Relaxed crystal structures

LiSrH3 (Pm-3m), relaxed in PBEsol:
{"group": "Pm-3m", "cell": {"a": 3.752}, "sites": [["Sr", "1a", 0, 0, 0], ["Li", "1b", 0.5, 0.5, 0.5], ["H", "3c", 0, 0.5, 0.5]]}

LiSrH2F (P4/mmm), relaxed in r2SCAN:
{"group": "P4/mmm", "cell": {"a": 3.777, "c": 3.854}, "sites": [["Sr", "1a", 0, 0, 0], ["Li", "1d", 0.5, 0.5, 0.5], ["H", "2e", 0, 0.5, 0.5], ["F", "1c", 0.5, 0.5, 0]]}

Li3Sr3H7F2 (P4/mmm), relaxed in r2SCAN:
{"group": "P4/mmm", "cell": {"a": 3.806, "c": 11.398}, "sites": [["Li", "1a", 0, 0, 0], ["Li", "2g", 0, 0, 0.3332], ["Sr", "2h", 0.5, 0.5, 0.166], ["Sr", "1d", 0.5, 0.5, 0.5], ["F", "2f", 0, 0.5, 0], ["H", "2g", 0, 0, 0.1708], ["H", "4i", 0, 0.5, 0.333], ["H", "1b", 0, 0, 0.5]]}

LiSrHF2 (P4/mmm), relaxed in r2SCAN:
{"group": "P4/mmm", "cell": {"a": 3.8, "c": 7.671}, "sites": [["Li", "1a", 0, 0, 0], ["Li", "1b", 0, 0, 0.5], ["Sr", "2h", 0.5, 0.5, 0.2519], ["H", "2f", 0, 0.5, 0], ["F", "2g", 0, 0, 0.2486], ["F", "2e", 0, 0.5, 0.5]]}

Li2Sr2H5Cl (P4mm), relaxed in r2SCAN:
{"group": "P4mm", "cell": {"a": 3.929, "c": 9.392}, "sites": [["Sr", "1b", 0.5, 0.5, 0], ["H", "1a", 0, 0, 0.0437], ["Li", "1a", 0, 0, 0.234], ["H", "2c", 0.5, 0, 0.2759], ["Sr", "1b", 0.5, 0.5, 0.4391], ["Cl", "1a", 0, 0, 0.5483], ["Li", "1a", 0, 0, 0.8262], ["H", "2c", 0.5, 0, 0.8491]]}

LiSrH2Cl (P4mm), relaxed in r2SCAN:
{"group": "P4mm", "cell": {"a": 3.946, "c": 5.653}, "sites": [["Sr", "1b", 0.5, 0.5, 0], ["Cl", "1a", 0, 0, 0.2244], ["Li", "1a", 0, 0, 0.6572], ["H", "2c", 0.5, 0, 0.7585]]}

LiSrH2Br (P4mm), relaxed in r2SCAN:
{"group": "P4mm", "cell": {"a": 4.024, "c": 6.007}, "sites": [["Sr", "1b", 0.5, 0.5, 0], ["Br", "1a", 0, 0, 0.247], ["Li", "1a", 0, 0, 0.6841], ["H", "2c", 0.5, 0, 0.7806]]}

LiSrH2I (P4mm), relaxed in r2SCAN:
{"group": "P4mm", "cell": {"a": 4.155, "c": 6.438}, "sites": [["Sr", "1b", 0.5, 0.5, 0], ["I", "1a", 0, 0, 0.2728], ["Li", "1a", 0, 0, 0.7203], ["H", "2c", 0.5, 0, 0.8064]]}

LiSrH2Br (P4/nmm), relaxed in PBEsol:
{"group": "P4/nmm", "origin": 1, "cell": {"a": 3.978, "c": 11.49}, "sites": [["H", "2a", 0, 0, 0], ["H", "2b", 0, 0, 0.5], ["Sr", "2c", 0, 0.5, 0.1227], ["Br", "2c", 0, 0.5, 0.7636], ["Li", "2c", 0, 0.5, 0.5177]]}

LiSrH2Br (P4/nmm), relaxed in r2SCAN:
{"group": "P4/nmm", "origin": 1, "cell": {"a": 4.013, "c": 11.83}, "sites": [["H", "2a", 0, 0, 0], ["H", "2b", 0, 0, 0.5], ["Sr", "2c", 0, 0.5, 0.1211], ["Br", "2c", 0, 0.5, 0.7648], ["Li", "2c", 0, 0.5, 0.5171]]}

Li3Sr3H7I2 (P4mm), relaxed in PBEsol:
{"group": "P4mm", "cell": {"a": 4.024, "c": 16.845}, "sites": [["Sr", "1b", 0.5, 0.5, 0], ["H", "1a", 0, 0, 0.0308], ["Li", "1a", 0, 0, 0.1368], ["H", "2c", 0.5, 0, 0.166], ["Sr", "1b", 0.5, 0.5, 0.2485], ["I", "1a", 0, 0, 0.3476], ["Li", "1a", 0, 0, 0.525], ["H", "2c", 0.5, 0, 0.5486], ["Sr", "1b", 0.5, 0.5, 0.6272], ["I", "1a", 0, 0, 0.7261], ["Li", "1a", 0, 0, 0.9065], ["H", "2c", 0.5, 0, 0.9239]]}

LiSrH2I (P4/nmm), relaxed in r2SCAN:
{"group": "P4/nmm", "origin": 1, "cell": {"a": 4.132, "c": 12.812}, "sites": [["H", "2a", 0, 0, 0], ["H", "2b", 0, 0, 0.5], ["Sr", "2c", 0, 0.5, 0.108], ["I", "2c", 0, 0.5, 0.7634], ["Li", "2c", 0, 0.5, 0.5071]]}

LiSrH2I (I4mm), relaxed in r2SCAN:
{"group": "I4mm", "cell": {"a": 4.129, "c": 12.778}, "sites": [["Sr", "2a", 0, 0, 0], ["I", "2a", 0, 0, 0.6396], ["Li", "2a", 0, 0, 0.3638], ["H", "4b", 0, 0.5, 0.9014]]}

LiSrH2I (Cmcm), relaxed in r2SCAN:
{"group": "Cmcm", "cell": {"a": 4.278, "b": 21.833, "c": 4.295}, "sites": [["Li", "4c", 0, 0.038, 0.25], ["H", "4c", 0, 0.9531, 0.25], ["H", "4c", 0, 0.5466, 0.25], ["Sr", "4c", 0, 0.3983, 0.25], ["I", "4c", 0, 0.1752, 0.25]]}

LiSrH2I (Cmcm), relaxed in r2SCAN:
{"group": "Cmcm", "cell": {"a": 4.177, "b": 48.32, "c": 4.177}, "sites": [["Li", "4c", 0, 0.0198, 0.25], ["Li", "4c", 0, 0.4809, 0.25], ["H", "4c", 0, 0.9793, 0.25], ["H", "4c", 0, 0.5208, 0.25], ["I", "4c", 0, 0.0916, 0.25], ["Sr", "4c", 0, 0.3747, 0.25], ["H", "4c", 0, 0.8465, 0.25], ["H", "4c", 0, 0.6535, 0.25], ["Sr", "4c", 0, 0.1818, 0.25], ["I", "4c", 0, 0.2847, 0.25]]}

LiSrH2F (P4mm), relaxed in r2SCAN:
{"group": "P4mm", "cell": {"a": 3.802, "c": 11.432}, "sites": [["Li", "1a", 0, 0, 0], ["F", "2c", 0.5, 0, 0.0009], ["Sr", "1b", 0.5, 0.5, 0.1662], ["F", "1a", 0, 0, 0.1692], ["Li", "1a", 0, 0, 0.3362], ["H", "2c", 0.5, 0, 0.3375], ["Sr", "1b", 0.5, 0.5, 0.5011], ["H", "1a", 0, 0, 0.5016], ["Li", "1a", 0, 0, 0.6677], ["H", "2c", 0.5, 0, 0.6685], ["Sr", "1b", 0.5, 0.5, 0.8343], ["H", "1a", 0, 0, 0.8301]]}

LiSrH2F (P-3m1), relaxed in r2SCAN:
{"group": "P-3m1", "cell": {"a": 5.372, "c": 6.614}, "sites": [["Sr", "1a", 0, 0, 0], ["Sr", "2d", "1/3", "2/3", 0.333], ["Li", "2d", "1/3", "2/3", 0.8332], ["Li", "1b", 0, 0, 0.5], ["F", "3e", 0.5, 0, 0], ["H", "6i", 0.8333, 0.1667, 0.3381]]}
